Relaxed structures: Fm-3m Pt(100) on Cmcm ZrSi2(021)

12 cells of Pt(100) on 3 of ZrSi2(021), with [051] along [31-2]; the film is strained by −0.8% and −1.0% in the plane and +1.5% along its normal. The learned potential PET-MAD placed the film on the substrate, for up to three pairs of terminations. DFT then relaxed up to 6 Å on each side of the interface, with the rest of the substrate held and the rest of the film rigid, and the same atoms of each slab alone.

The interface (Pt72Si48Zr24), relaxed in r2SCAN+rVV10:
144
Lattice="5.523 8.2624 0 -5.523 8.2624 0 0 0 38.4" pbc="T T F"
Si -1.838 4.925 7.396
Si 1.844 4.925 7.396
Si 0.003 13.188 7.396
Si -3.679 9.341 7.869
Si 0.003 9.341 7.869
Si 3.685 9.341 7.869
Zr -3.68 6.698 8.471
Zr 0.002 6.698 8.471
Zr 3.685 6.698 8.471
Zr 0 3.138 8.63
Zr -1.842 11.4 8.63
Zr 1.84 11.4 8.63
Si 0.003 0.389 9.336
Si -1.838 8.651 9.336
Si 1.844 8.651 9.336
Si -1.84 5.122 9.719
Si 1.842 5.122 9.719
Si 0.001 13.384 9.719
Si -1.842 2.916 10.646
Si 1.84 2.916 10.646
Si -0.001 11.178 10.646
Si -3.682 7.768 11.071
Si 0 7.768 11.071
Si 3.682 7.768 11.071
Zr 0 5.053 11.733
Zr -1.841 13.316 11.733
Zr 1.841 13.316 11.733
Zr -0.001 1.437 11.998
Zr -1.842 9.699 11.998
Zr 1.84 9.699 11.998
Si -1.841 6.973 12.669
Si 1.841 6.973 12.669
Si 0 15.236 12.669
Si -1.841 3.534 13.011
Si 1.841 3.534 13.011
Si 0 11.796 13.011
Si -3.682 9.602 13.969
Si 0 9.602 13.969
Si 3.682 9.602 13.969
Si -3.682 6.163 14.311
Si 0 6.163 14.311
Si 3.682 6.163 14.311
Zr 0.006 3.431 14.984
Zr -1.848 11.694 14.985
Zr 1.841 11.699 14.977
Zr -1.821 8.078 15.283
Zr 1.841 8.082 15.299
Zr -0.021 16.34 15.282
Si 1.841 5.358 15.93
Si -1.82 5.367 15.986
Si -0.022 13.629 15.987
Si -3.683 10.147 16.261
Si -0.015 10.175 16.275
Si 3.695 10.175 16.275
Si -3.683 7.934 17.269
Si 0.022 8.048 17.416
Si 3.659 8.048 17.416
Si 1.841 12.944 17.412
Si 0.019 4.5 17.594
Si -1.86 12.762 17.597
Zr 1.839 10.177 18.141
Zr 0.036 1.712 18.186
Zr -1.879 9.976 18.185
Zr 1.84 6.387 18.591
Zr -1.82 6.46 18.652
Zr -0.025 14.723 18.654
Si 1.839 3.7 19.092
Si -1.498 3.592 19.319
Si -0.342 11.852 19.327
Si -3.681 8.437 19.576
Si 0.222 8.684 19.76
Si 3.446 8.683 19.759
Pt 1.842 12.635 19.753
Pt -3.691 10.341 20.825
Pt -0.904 2.04 21.029
Pt -3.696 6.765 21.035
Pt -0.956 10.302 21.032
Pt 1.827 4.902 21.064
Pt 1.831 7.531 21.103
Pt 1.831 10.229 21.061
Pt -0.968 4.851 21.16
Pt -1.068 7.463 21.213
Pt 4.726 7.458 21.213
Pt -0.901 13.11 21.162
Pt 0.459 3.362 23.081
Pt -5.018 8.905 23.084
Pt -2.372 8.905 23.086
Pt -2.327 11.624 23.082
Pt 0.474 11.644 23.11
Pt 3.183 11.643 23.107
Pt -2.338 6.094 23.232
Pt 0.443 6.125 23.169
Pt 3.212 6.125 23.171
Pt 0.415 8.906 23.173
Pt 3.244 8.906 23.172
Pt 0.472 14.356 23.232
Pt -0.919 2 25.125
Pt -0.926 4.727 25.133
Pt 1.828 4.746 25.113
Pt -3.695 7.523 25.14
Pt -0.934 7.517 25.143
Pt 1.828 7.506 25.135
Pt 4.59 7.517 25.143
Pt -3.696 10.264 25.094
Pt -0.949 10.262 25.126
Pt 1.828 10.255 25.111
Pt -0.942 12.99 25.134
Pt 1.828 12.987 25.155
Pt 0.447 3.372 27.104
Pt -2.314 6.126 27.104
Pt 0.447 6.126 27.104
Pt 3.209 6.126 27.104
Pt -5.076 8.88 27.104
Pt -2.314 8.88 27.104
Pt 0.447 8.88 27.104
Pt 3.209 8.88 27.104
Pt -2.314 11.634 27.104
Pt 0.447 11.634 27.104
Pt 3.209 11.634 27.104
Pt 0.447 14.388 27.104
Pt -0.934 1.994 29.092
Pt -0.934 4.748 29.092
Pt 1.828 4.748 29.092
Pt -3.695 7.502 29.092
Pt -0.934 7.502 29.092
Pt 1.828 7.502 29.092
Pt 4.59 7.502 29.092
Pt -3.695 10.256 29.092
Pt -0.934 10.256 29.092
Pt 1.828 10.256 29.092
Pt -0.934 13.011 29.092
Pt 1.828 13.011 29.092
Pt 0.448 3.374 31.031
Pt -2.314 6.128 31.031
Pt 0.448 6.128 31.031
Pt 3.209 6.128 31.031
Pt -5.075 8.882 31.031
Pt -2.314 8.882 31.031
Pt 0.448 8.882 31.031
Pt 3.209 8.882 31.031
Pt -2.314 11.636 31.031
Pt 0.448 11.636 31.031
Pt 3.209 11.636 31.031
Pt 0.448 14.39 31.031

The strained slab of Fm-3m Pt(100) alone (Pt72), relaxed in r2SCAN+rVV10:
72
Lattice="5.523 8.2624 0 -5.523 8.2624 0 0 0 23.04" pbc="T T F"
Pt -0.938 1.979 6.603
Pt -0.938 4.733 6.603
Pt 1.824 4.733 6.603
Pt -3.698 7.487 6.603
Pt -0.937 7.487 6.602
Pt 1.824 7.487 6.603
Pt 4.586 7.487 6.602
Pt -3.699 10.241 6.602
Pt -0.937 10.241 6.603
Pt 1.824 10.242 6.603
Pt -0.937 12.995 6.603
Pt 1.824 12.995 6.603
Pt 0.441 3.351 8.538
Pt -2.32 6.105 8.539
Pt 0.441 6.105 8.538
Pt 3.203 6.106 8.538
Pt -5.081 8.859 8.537
Pt -2.32 8.86 8.538
Pt 0.441 8.86 8.538
Pt 3.203 8.86 8.537
Pt -2.32 11.614 8.538
Pt 0.441 11.614 8.539
Pt 3.203 11.613 8.539
Pt 0.442 14.368 8.539
Pt -0.94 1.972 10.526
Pt -0.94 4.726 10.526
Pt 1.821 4.726 10.526
Pt -3.701 7.481 10.526
Pt -0.94 7.48 10.526
Pt 1.822 7.48 10.526
Pt 4.583 7.481 10.526
Pt -3.702 10.235 10.526
Pt -0.94 10.235 10.526
Pt 1.822 10.234 10.526
Pt -0.941 12.989 10.526
Pt 1.821 12.989 10.527
Pt 0.444 3.349 12.51
Pt -2.318 6.103 12.51
Pt 0.444 6.103 12.51
Pt 3.205 6.103 12.51
Pt -5.079 8.857 12.51
Pt -2.318 8.857 12.51
Pt 0.444 8.857 12.51
Pt 3.205 8.857 12.51
Pt -2.318 11.611 12.51
Pt 0.444 11.611 12.51
Pt 3.205 11.611 12.51
Pt 0.444 14.365 12.51
Pt -0.937 1.971 14.499
Pt -0.937 4.725 14.499
Pt 1.825 4.725 14.499
Pt -3.698 7.479 14.499
Pt -0.937 7.479 14.499
Pt 1.825 7.479 14.499
Pt 4.586 7.479 14.499
Pt -3.698 10.233 14.499
Pt -0.937 10.233 14.499
Pt 1.825 10.233 14.499
Pt -0.937 12.987 14.499
Pt 1.825 12.988 14.499
Pt 0.445 3.351 16.438
Pt -2.317 6.105 16.438
Pt 0.445 6.105 16.438
Pt 3.206 6.105 16.438
Pt -5.079 8.859 16.438
Pt -2.317 8.859 16.438
Pt 0.445 8.859 16.438
Pt 3.206 8.859 16.438
Pt -2.317 11.613 16.438
Pt 0.445 11.613 16.438
Pt 3.206 11.613 16.438
Pt 0.445 14.367 16.438
